Relaxed crystal structures

MnRhP (F-43m), relaxed in r2SCAN:
{"group": "F-43m", "cell": {"a": 5.675}, "sites": [["P", "4a", 0, 0, 0], ["Mn", "4b", 0.5, 0.5, 0.5], ["Rh", "4d", 0.75, 0.75, 0.75]]}

MnIrP (F-43m), relaxed in r2SCAN:
{"group": "F-43m", "cell": {"a": 5.687}, "sites": [["P", "4a", 0, 0, 0], ["Mn", "4b", 0.5, 0.5, 0.5], ["Ir", "4d", 0.75, 0.75, 0.75]]}
